Relaxed structures from a DFT study of Cu substituting for Al at the Σ3 (112)[1-10] symmetric tilt grain boundary in L12 Al3Sc

They can include metastable forms and reference structures, such as a clean host or a free molecule. Learned potentials proposed many of the starting structures, and made any amorphous part.

A slab (Al179CuSc60, net moment 0.2 μB), relaxed in r2SCAN with the first 40 atoms held:
240
Lattice="11.5587 7.0782 0 -11.5587 7.0782 0 0 0 37.88" pbc="T T F"
Sc -2.837 4.815 17.928
Sc 2.929 4.818 17.918
Sc -2.837 11.892 17.928
Sc 2.929 11.896 17.918
Al -5.735 4.847 17.97
Al 0.047 4.75 18.023
Al 5.824 4.847 17.97
Al 0.047 11.828 18.023
Al -9.948 7.14 18.99
Al -1.516 7.138 18.99
Al 1.611 7.14 18.99
Al 10.043 7.139 18.99
Al -7.164 7.185 18.992
Al -4.304 7.18 18.992
Al 4.395 7.185 18.992
Al 7.255 7.18 18.992
Sc 0.047 2.251 20.009
Sc 0.047 9.329 20.009
Al -7.126 4.617 20.231
Al -4.346 4.615 20.234
Al 4.433 4.617 20.231
Al 7.213 4.615 20.234
Al -1.445 4.704 20.295
Al 1.534 4.707 20.292
Al -1.445 11.782 20.295
Al 1.534 11.785 20.292
Sc -2.911 2.212 20.728
Sc 2.998 2.212 20.741
Al -5.736 9.197 20.747
Al 5.823 9.198 20.747
Sc -2.911 9.29 20.728
Sc 2.998 9.29 20.741
Al -7.139 6.947 21.748
Al 4.42 6.946 21.748
Al -10.132 7.026 21.709
Al -1.352 7.026 21.714
Al 1.427 7.026 21.709
Al 10.207 7.026 21.714
Al -4.331 6.947 21.751
Al 7.228 6.947 21.751
Al 9.012 7.114 6.474
Al -2.66 7.166 6.526
Al 0.119 0.615 6.592
Al 0.034 7.713 6.638
Al 6.092 7.093 6.696
Al -5.485 7.168 6.693
Al 1.781 2.52 7.115
Al -1.656 2.505 7.172
Al -7.026 9.418 7.225
Al 4.422 9.394 7.227
Al -1.756 9.583 7.214
Al 1.706 9.629 7.154
Al 7.28 9.443 7.273
Sc -0.032 4.956 7.466
Cu -4.267 9.281 7.487
Sc -0.085 12.023 7.48
Al -5.757 4.779 7.987
Sc 3.017 4.811 8.021
Sc 3.019 11.892 8.021
Sc -2.973 4.813 8.106
Al 5.791 4.76 8.052
Sc -3.013 11.914 8.094
Al -10.017 7.183 8.803
Al 1.545 7.192 8.785
Al -7.164 7.199 8.934
Al -1.418 7.187 8.935
Al 4.389 7.194 8.927
Al 10.139 7.195 8.916
Al -4.233 7.215 9.044
Al 7.319 7.237 9.051
Al 2.967 2.442 9.694
Sc 0.072 2.49 9.666
Al 2.944 9.531 9.713
Sc 0.051 9.559 9.685
Al -2.842 2.461 9.778
Sc -5.718 9.548 9.844
Al -2.854 9.546 9.774
Sc 5.826 9.554 9.834
Al -1.357 4.856 10.495
Al 1.46 4.872 10.456
Al -1.366 11.943 10.482
Al 1.454 11.946 10.463
Al -7.196 4.841 10.571
Al -4.289 4.837 10.612
Al 4.361 4.838 10.576
Al 7.269 4.842 10.622
Al 0.063 0.136 11.376
Sc -8.628 7.203 11.43
Al 0.061 7.211 11.386
Sc 2.927 7.205 11.428
Al -5.738 7.191 11.454
Sc -2.831 7.193 11.479
Al 5.816 7.195 11.451
Sc 8.727 7.194 11.477
Al -1.374 2.485 12.249
Al 1.488 2.493 12.227
Al 1.48 9.57 12.233
Al -7.184 9.549 12.294
Al 4.372 9.547 12.292
Al 7.276 9.549 12.307
Al -4.28 9.552 12.311
Al -1.384 9.566 12.251
Sc -5.738 4.838 13.091
Al -2.826 4.822 13.086
Al 2.92 4.836 13.069
Sc 5.821 4.841 13.095
Sc 0.052 4.85 13.053
Al -2.828 11.906 13.09
Sc 0.046 11.932 13.052
Al 2.917 11.912 13.065
Al -10.071 7.216 13.928
Al -7.194 7.211 13.937
Al -1.386 7.214 13.944
Al 1.487 7.215 13.93
Al 4.364 7.213 13.936
Al 10.173 7.215 13.943
Al -4.279 7.212 13.951
Al 7.279 7.215 13.951
Sc -2.842 2.478 14.845
Al 0.048 2.479 14.797
Sc 2.936 2.483 14.832
Al -5.735 9.572 14.822
Sc -2.843 9.558 14.847
Al 0.046 9.559 14.797
Sc 2.935 9.561 14.831
Al 5.823 9.571 14.818
Al -7.186 4.869 15.547
Al 1.476 4.851 15.549
Al 4.372 4.869 15.549
Al 1.476 11.93 15.547
Al -1.383 4.848 15.555
Al -4.282 4.865 15.555
Al 7.277 4.867 15.557
Al -1.383 11.927 15.556
Sc -5.735 7.218 16.414
Sc 5.823 7.219 16.415
Sc 0.046 0.117 16.474
Al -8.611 7.218 16.454
Al -2.857 7.215 16.465
Sc 0.046 7.195 16.474
Al 2.947 7.218 16.455
Al 8.701 7.215 16.464
Al 1.544 9.475 17.45
Al -1.449 2.395 17.455
Al 1.545 2.396 17.451
Al -1.449 9.473 17.455
Al -7.156 9.507 17.558
Al -4.31 9.503 17.572
Al 4.402 9.506 17.558
Al 7.25 9.503 17.573
Al -2.857 4.576 22.625
Al 2.944 4.574 22.624
Al -2.857 11.655 22.624
Al 2.944 11.652 22.624
Sc -5.739 4.564 22.656
Sc 0.046 4.616 22.652
Sc 5.819 4.563 22.656
Sc 0.046 11.694 22.652
Al -1.382 2.222 23.288
Al 1.466 2.22 23.291
Al -4.29 9.28 23.35
Al -1.382 9.3 23.289
Al 1.465 9.298 23.291
Al 7.269 9.28 23.35
Al -7.175 9.281 23.356
Al 4.383 9.281 23.355
Sc -8.63 6.974 24.237
Al -5.73 6.966 24.233
Al 0.036 6.984 24.223
Sc 2.929 6.974 24.237
Al 5.828 6.966 24.233
Al 0.036 14.063 24.223
Sc -2.843 6.971 24.262
Sc 8.715 6.971 24.262
Al -7.177 4.61 25.111
Al -4.293 4.611 25.101
Al -1.399 4.611 25.089
Al 1.488 4.612 25.101
Al 4.381 4.61 25.11
Al 7.265 4.611 25.101
Al -1.399 11.69 25.089
Al 1.488 11.69 25.101
Al -2.841 2.235 25.895
Sc 0.035 2.249 25.861
Al 2.933 2.243 25.914
Sc -5.723 9.32 25.879
Al -2.841 9.313 25.895
Sc 0.035 9.328 25.861
Al 2.933 9.321 25.914
Sc 5.836 9.32 25.879
Al -10.111 6.968 26.728
Al -7.14 6.963 26.731
Al 1.448 6.968 26.728
Al 4.419 6.963 26.731
Al -4.29 6.959 26.797
Al -1.398 6.962 26.791
Al 7.269 6.959 26.797
Al 10.16 6.962 26.791
Sc -2.843 4.563 27.541
Sc -2.843 11.641 27.541
Al -5.717 4.586 27.65
Al 0.028 4.587 27.639
Sc 2.933 4.628 27.608
Al 5.842 4.586 27.65
Al 0.028 11.666 27.639
Sc 2.933 11.706 27.608
Al 1.449 2.274 28.44
Al -7.139 9.352 28.442
Al 1.449 9.352 28.44
Al 4.42 9.352 28.442
Al -1.379 2.226 28.45
Al -4.306 9.303 28.455
Al -1.379 9.305 28.45
Al 7.253 9.303 28.455
Al -8.625 7.114 28.991
Al 2.934 7.113 28.991
Al -2.844 6.848 29.329
Al 8.715 6.848 29.329
Sc -5.774 6.954 29.366
Sc 0.089 6.952 29.363
Sc 5.785 6.954 29.366
Sc 0.089 14.031 29.363
Al -7.057 4.49 30.185
Al -4.261 4.541 30.177
Al -1.426 4.542 30.18
Al 1.366 4.492 30.178
Al 4.501 4.49 30.185
Al 7.298 4.541 30.177
Al -1.426 11.62 30.18
Al 1.365 11.57 30.178
Sc -2.84 2.107 30.911
Sc 2.938 2.116 30.923
Al 0.013 2.339 30.922
Sc -2.841 9.185 30.911
Sc 2.938 9.194 30.923
Al -5.701 9.417 30.928
Al 0.013 9.417 30.923
Al 5.858 9.417 30.928
Al -8.632 6.218 31.403
Al 2.927 6.219 31.404
